Relaxed structures from a DFT study of C on Si's site next to a vacancy of Si in SiC (P63mc); 4H polytype, on the hexagonal site of Si and the quasi-cubic site of Si

They can include metastable forms, forms that only their symmetry keeps from distorting, and reference structures, such as a clean host or a free molecule. Many lattices were held, and may come from another functional. Learned potentials proposed many of the starting structures, and made any amorphous part.

A supercell with the defect (81 C and 78 Si atoms, charge -1, net moment 3 μB), relaxed in HSE06:
159
Lattice="-6.1558 10.6622 0 7.6948 -2.6655 -10.0772 -12.3116 -5.3311 0" pbc="T T T"
Si 0.008 -5.342 -10.062
Si -6.15 0.012 -10.068
Si -3.082 0.009 -10.063
Si -7.678 2.663 -10.068
C -6.154 -5.331 -8.192
C -3.079 -5.33 -8.188
C -7.698 -2.668 -8.188
C -4.617 -2.667 -8.188
C -1.536 -2.664 -8.185
C 1.539 -2.666 -8.191
C 4.617 -2.662 -8.186
C -9.237 -0.002 -8.187
C -6.161 -0.008 -8.175
C -3.076 -0.009 -8.175
C 0.001 -0.001 -8.192
C 3.084 -0.002 -8.183
C -10.777 2.664 -8.188
C -7.705 2.665 -8.175
C -1.565 2.672 -8.239
C 1.536 2.665 -8.192
C -6.163 5.338 -8.175
C -3.085 5.309 -8.238
C -0.004 5.33 -8.19
C -4.631 2.659 -8.035
Si -4.617 -6.219 -7.56
Si -6.156 -3.555 -7.559
Si -3.078 -3.554 -7.561
Si 0 -3.554 -7.555
Si -7.697 -0.891 -7.556
Si -1.539 -0.889 -7.556
Si 1.542 -0.888 -7.559
Si -9.237 1.777 -7.556
Si -6.162 1.774 -7.561
Si -3.095 1.777 -7.582
Si -0.017 1.783 -7.584
Si 3.075 1.776 -7.557
Si -4.625 4.431 -7.579
Si -1.553 4.435 -7.582
Si 1.535 4.442 -7.56
Si -3.079 7.094 -7.581
Si -0.003 7.106 -7.559
Si -4.619 -0.894 -7.548
Si 4.628 -0.884 -7.545
Si -7.701 4.443 -7.548
C -9.233 -3.554 -5.662
C -6.154 -3.553 -5.667
C -3.074 -3.552 -5.67
C -10.776 -0.889 -5.663
C -7.699 -0.892 -5.661
C -1.533 -0.889 -5.66
C 1.55 -0.885 -5.662
C -12.312 1.777 -5.664
C -9.239 1.775 -5.661
C -3.072 1.767 -5.661
C -0.005 1.781 -5.678
C -10.77 4.444 -5.668
C -1.546 4.44 -5.675
C -4.621 4.456 -5.659
C -6.153 7.113 -5.659
C -3.071 7.109 -5.676
C -7.666 -6.204 -5.635
C -4.617 -0.907 -5.638
C -6.172 1.768 -5.647
C -7.711 4.452 -5.638
Si -4.62 2.666 -5.058
Si -9.216 -5.327 -5.029
Si -6.111 -5.305 -4.995
Si -7.691 -2.666 -5.037
Si -4.613 -2.696 -5.017
Si -1.535 -2.663 -5.04
Si -9.235 0 -5.038
Si -6.158 -0.006 -5.032
Si -3.076 -0.006 -5.037
Si 0.007 0.004 -5.044
Si -13.841 2.675 -5.035
Si -10.772 2.668 -5.038
Si -7.702 2.667 -5.032
Si -1.543 2.663 -5.045
Si 1.538 2.666 -5.043
Si -9.259 5.35 -5.018
Si -6.16 5.336 -5.036
Si -3.08 5.335 -5.043
Si -0.005 5.331 -5.043
Si -4.609 7.999 -5.042
C -10.767 -2.666 -3.15
C -7.689 -2.666 -3.156
C 0.018 0.003 -3.152
C -13.823 2.703 -3.151
C -10.77 2.668 -3.157
C -4.619 2.666 -3.155
C -1.54 2.659 -3.152
C -7.685 8.001 -3.151
C -9.183 -5.327 -3.147
C -4.605 -2.847 -3.106
C -12.313 0.002 -3.15
C -9.233 0 -3.149
C -6.143 -0.026 -3.145
C -3.086 -0.03 -3.147
C -7.711 2.688 -3.145
C -6.185 5.336 -3.146
C -3.076 5.343 -3.15
C -12.113 5.445 -3.065
C -9.385 5.431 -3.106
C -4.604 8.002 -3.15
Si -10.741 -4.443 -2.512
Si -7.616 -4.429 -2.48
Si -12.309 -1.778 -2.52
Si -9.223 -1.78 -2.515
Si -6.142 -1.829 -2.516
Si -3.084 -1.822 -2.514
Si -13.84 0.914 -2.512
Si -10.771 0.897 -2.516
Si -7.695 0.888 -2.518
Si -4.614 0.883 -2.522
Si -1.536 0.876 -2.522
Si -15.368 3.564 -2.513
Si -12.262 3.611 -2.484
Si -9.272 3.59 -2.516
Si -6.16 3.557 -2.522
Si -3.078 3.558 -2.524
C -10.723 6.248 -2.546
Si -7.737 6.235 -2.515
Si -4.625 6.225 -2.52
Si -6.146 8.887 -2.522
C -10.584 6.328 -0.979
C -12.306 3.405 -0.658
C -13.97 6.295 -0.654
C -10.779 -4.449 -0.617
C -12.309 -1.777 -0.623
C -9.233 -1.769 -0.619
C -6.165 -1.772 -0.627
C -13.858 0.884 -0.618
C -10.765 0.882 -0.62
C -7.691 0.889 -0.624
C -4.615 0.889 -0.624
C -1.539 0.889 -0.625
C -9.233 3.541 -0.627
C -15.39 3.552 -0.617
C -6.152 3.553 -0.623
C -3.078 3.551 -0.625
C -7.685 6.218 -0.625
C -4.615 6.219 -0.624
C -9.229 8.896 -0.623
C -6.157 8.883 -0.624
Si -9.267 5.326 -0.077
Si -10.792 7.97 -0.076
Si -10.767 -2.67 -0.004
Si -12.312 0.004 -0.004
Si -9.231 0 0
Si -6.156 -0.003 -0.007
Si -3.077 0.002 -0.003
Si -0.002 -0.002 -0.003
Si -7.696 2.665 -0.007
Si -4.614 2.663 -0.002
Si -1.537 2.666 -0.006
Si -6.154 5.331 -0.006
Si -3.079 5.328 -0.003
Si -7.699 7.993 -0.004
Si -4.615 7.997 -0.002

A supercell with the defect (81 C and 78 Si atoms, charge -1, net moment 1 μB), relaxed in HSE06:
159
Lattice="-6.1558 10.6622 0 7.6948 -2.6655 -10.0772 -12.3116 -5.3311 0" pbc="T T T"
Si 4.616 -2.666 -10.075
Si -3.079 -0.004 -10.074
Si 3.081 -0.004 -10.076
C -6.153 -5.33 -8.187
C -3.079 -5.329 -8.189
C -7.694 -2.665 -8.19
C -4.616 -2.668 -8.188
C -1.538 -2.665 -8.187
C 1.541 -2.667 -8.193
C 4.619 -2.659 -8.18
C -9.236 -0.001 -8.191
C -6.148 -0.001 -8.186
C -3.079 -0.006 -8.181
C 0.001 -0.002 -8.194
C 3.085 -0.001 -8.182
C -10.775 2.664 -8.188
C -7.704 2.665 -8.18
C -4.596 2.673 -8.226
C -1.551 2.671 -8.225
C 1.538 2.666 -8.193
C -6.161 5.34 -8.179
C -3.076 5.316 -8.224
C 0.001 5.332 -8.187
Si -4.614 -6.22 -7.56
Si -6.155 -3.554 -7.556
Si -3.078 -3.557 -7.557
Si 0.002 -3.553 -7.554
Si -7.695 -0.885 -7.561
Si -1.538 -0.891 -7.557
Si 1.542 -0.89 -7.557
Si -9.235 1.775 -7.555
Si -6.15 1.785 -7.578
Si -3.08 1.778 -7.572
Si -0.007 1.779 -7.576
Si 3.076 1.777 -7.555
Si -7.7 4.444 -7.552
Si -4.619 4.441 -7.577
Si -1.543 4.439 -7.573
Si 1.539 4.442 -7.558
Si -3.076 7.102 -7.571
Si 0 7.109 -7.555
Si -4.617 -0.9 -7.545
Si 4.628 -0.879 -7.532
C -9.24 -3.551 -5.669
C -3.074 -3.556 -5.663
C -6.155 -3.547 -5.665
C -10.777 -0.888 -5.664
C -7.697 -0.887 -5.673
C -1.537 -0.89 -5.663
C 1.545 -0.886 -5.67
C -12.312 1.78 -5.66
C -9.236 1.774 -5.66
C -6.152 1.774 -5.669
C -3.081 1.769 -5.668
C -0.007 1.779 -5.675
C -10.764 4.442 -5.672
C -4.618 4.443 -5.67
C -1.544 4.44 -5.672
C -6.151 7.111 -5.659
C -3.069 7.113 -5.667
C -7.665 -6.193 -5.618
C -4.617 -0.916 -5.635
C -7.708 4.45 -5.639
Si -9.221 -5.313 -4.998
Si -6.108 -5.289 -4.992
Si -7.703 -2.675 -5.034
Si -4.614 -2.708 -5.001
Si -1.534 -2.665 -5.038
Si -9.233 -0.004 -5.036
Si -6.157 -0.013 -5.034
Si -3.08 -0.011 -5.036
Si 0.006 0.001 -5.038
Si -13.839 2.685 -5.028
Si -10.77 2.668 -5.038
Si -7.696 2.665 -5.04
Si -4.617 2.665 -5.044
Si -1.544 2.662 -5.045
Si 1.536 2.665 -5.039
Si -9.255 5.346 -5.011
Si -6.158 5.334 -5.039
Si -3.078 5.337 -5.044
Si -0.003 5.333 -5.042
Si -4.609 8.006 -5.034
C -9.342 -5.37 -3.171
C -10.79 -2.661 -3.152
C -7.71 -2.545 -3.2
C -12.322 0.002 -3.151
C -10.766 2.655 -3.15
C -4.62 2.661 -3.151
C -1.553 2.656 -3.153
C -3.078 5.343 -3.152
C -4.6 -2.88 -3.079
C -9.243 -0.001 -3.149
C -6.143 -0.039 -3.145
C -3.1 -0.038 -3.147
C -0.017 0.006 -3.149
C -13.82 2.716 -3.142
C -7.704 2.673 -3.149
C -6.177 5.327 -3.148
C -11.881 5.359 -3.13
C -9.35 5.42 -3.084
C -7.683 7.998 -3.149
C -4.608 7.992 -3.146
Si -10.759 -4.439 -2.518
Si -6.152 -1.875 -2.505
Si -12.32 -1.78 -2.523
Si -9.239 -1.801 -2.517
Si -3.086 -1.833 -2.512
Si -13.843 0.918 -2.52
Si -10.775 0.885 -2.52
Si -7.697 0.869 -2.522
Si -4.621 0.873 -2.52
Si -1.553 0.872 -2.521
Si -15.373 3.598 -2.514
Si -12.263 3.608 -2.495
Si -9.258 3.577 -2.515
Si -6.16 3.551 -2.521
Si -3.08 3.558 -2.523
C -10.717 6.209 -2.533
Si -7.716 6.235 -2.514
Si -4.625 6.224 -2.521
Si -6.145 8.893 -2.524
C -10.753 6.215 -0.844
C -10.785 -4.44 -0.621
C -12.316 -1.777 -0.624
C -9.241 -1.774 -0.624
C -6.157 -1.783 -0.622
C -13.849 0.893 -0.623
C -10.773 0.887 -0.622
C -7.694 0.882 -0.625
C -4.617 0.886 -0.623
C -1.544 0.888 -0.623
C -12.303 3.548 -0.619
C -9.232 3.545 -0.624
C -15.389 3.551 -0.616
C -6.154 3.551 -0.622
C -3.078 3.555 -0.625
C -7.685 6.223 -0.624
C -4.616 6.218 -0.624
C -9.226 8.885 -0.62
C -6.153 8.886 -0.625
C -13.86 6.221 -0.486
Si -12.301 5.347 -0.09
Si -9.244 5.336 -0.06
Si -10.772 7.973 -0.061
Si -10.774 -2.669 -0.004
Si -7.704 -2.674 -0.016
Si -12.314 -0.001 -0.003
Si -9.236 -0.006 -0.003
Si -6.156 -0.011 -0.008
Si -0.001 0.001 -0.004
Si -13.849 2.671 -0.001
Si -7.695 2.659 -0.006
Si -1.541 2.664 -0.002
Si -15.391 5.336 -0.02
Si -6.153 5.33 -0.004
Si -3.077 5.332 -0.004
Si -7.69 7.998 0
Si -4.614 7.998 -0.005
